Relaxed surfaces of TiHfO4 (P21/c)

Miller indices refer to the conventional cell with roughly a = 5.6 Å, b = 4.7 Å, c = 5.6 Å, beta = 113.6°. A slab's termination, or an adsorbate's site, needn't be the most stable one. Unless it was free, the lattice is the bulk crystal's, which may come from another functional.

A (11-1) slab (8 Hf, 32 O and 8 Ti atoms), relaxed in r2SCAN with the first 20 atoms held:
48
Lattice="6.186 0 0 -3.0784 6.6659 0 0 0 27.6477" pbc="T T F"
O 4.72 1.272 12.097
O 1.64 5.341 12.125
Ti 0 0 12.157
Hf 3.093 0 12.157
O 1.467 1.325 12.19
Hf -1.539 3.333 12.157
Ti 1.554 3.333 12.157
O -1.613 5.394 12.218
O 3.019 3.284 13.43
O 0.086 3.378 13.482
O 3.167 0.08 14.218
O 3.021 6.651 14.166
O -1.465 4.635 15.429
Hf 1.539 0.03 15.49
Ti 4.632 0.03 15.49
O 4.718 2.038 15.457
Ti 0 3.363 15.49
Hf 3.093 3.363 15.49
O 1.467 4.688 15.523
O 1.465 2.092 15.551
O 0.149 0.092 7.602
O -0.034 6.535 7.559
O 4.587 2.085 8.636
O 1.684 4.53 8.576
Ti -1.45 6.633 8.623
O 1.684 2.053 8.698
O -1.603 4.563 8.73
Hf 1.623 6.637 8.737
Hf 0.045 3.313 8.875
Ti 3.117 3.301 8.982
O 0.001 6.609 10.13
O 0.011 0.002 10.246
O 3.043 3.288 10.811
O 0.08 3.373 10.825
O 3.143 0.075 16.836
O 3.027 6.656 16.823
O -0.011 3.361 17.402
O 3.107 3.42 17.518
Ti 3.069 0.062 18.666
Hf 6.141 0.051 18.773
Hf 1.485 3.392 18.911
O -1.475 5.466 18.917
O 1.598 1.278 19.012
O 4.502 1.31 18.95
Ti 4.558 3.396 19.025
O 1.423 5.499 19.072
O -0.149 3.271 20.046
O 3.142 3.494 20.089

A (10-1) slab (6 Hf, 24 O and 6 Ti atoms), relaxed in r2SCAN with the first 14 atoms held:
36
Lattice="4.7348 0 0 0 6.186 0 0 0 28.6067" pbc="T T F"
O 3.228 0.088 11.723
O 0.964 1.64 12.221
O 0.86 4.573 12.192
Hf 0 0.015 13.13
Ti 0 3.108 13.13
O 3.771 4.575 14.04
O 3.874 1.642 14.069
O 1.507 6.127 14.538
O 1.403 3.194 14.567
Hf 2.367 1.568 15.476
Ti 2.367 4.661 15.476
O 3.228 3.196 16.415
O 3.332 6.129 16.386
O 0.86 1.495 16.884
O 0.507 1.417 7.423
O 0.779 4.712 7.531
Hf 0.068 3.067 8.455
Ti 0.172 6.145 8.453
O 3.666 4.687 9.204
O 3.631 1.53 9.369
O 1.35 0.075 9.885
O 1.421 3.032 9.858
Ti 2.447 1.58 10.784
Hf 2.381 4.658 10.765
O 3.318 3.044 11.68
O 0.95 4.725 16.927
Ti 0.08 0.003 17.823
Hf 0.014 3.111 17.842
O 3.718 1.508 18.722
O 3.788 4.737 18.749
O 1.264 0.053 19.238
O 1.298 3.082 19.402
Ti 2.539 1.624 20.154
Hf 2.436 4.702 20.152
O 3.146 3.057 21.076
O 2.874 0.166 21.184

A (010) slab (6 Hf, 24 O and 6 Ti atoms), relaxed in r2SCAN with the first 14 atoms held:
36
Lattice="5.6117 0 0 -2.2183 5.1721 0 0 0 28.7657" pbc="T T F"
O 0.045 1.726 11.796
O -1.064 4.312 12.235
O 2.914 1.876 12.339
Hf 2.806 0 13.199
Ti -1.109 2.586 13.199
O 0.479 3.297 14.06
O 4.458 0.86 14.163
O 3.349 3.446 14.602
O 1.588 0.711 14.706
Ti 0 0 15.567
Hf 1.697 2.586 15.567
O 1.805 4.462 16.427
O 0.045 1.726 16.531
O -1.064 4.312 16.97
O 3.252 1.709 7.506
O -0.918 4.235 7.524
Hf 2.761 0.044 8.494
Ti 4.392 2.736 8.485
O 0.628 3.232 9.213
O 4.587 0.718 9.41
O 3.384 3.384 9.893
O 1.668 0.7 9.98
Ti 5.56 0.055 10.829
Hf 1.676 2.602 10.827
O 1.812 4.459 11.69
O 2.921 1.873 17.076
Hf 2.785 0.016 17.939
Ti 4.451 2.641 17.937
O 0.558 3.286 18.786
O 4.493 0.798 18.872
O 3.477 3.304 19.356
O 1.737 0.646 19.552
Ti 5.501 0.15 20.28
Hf 1.652 2.63 20.272
O 0.191 1.649 21.241
O 2.143 4.295 21.259
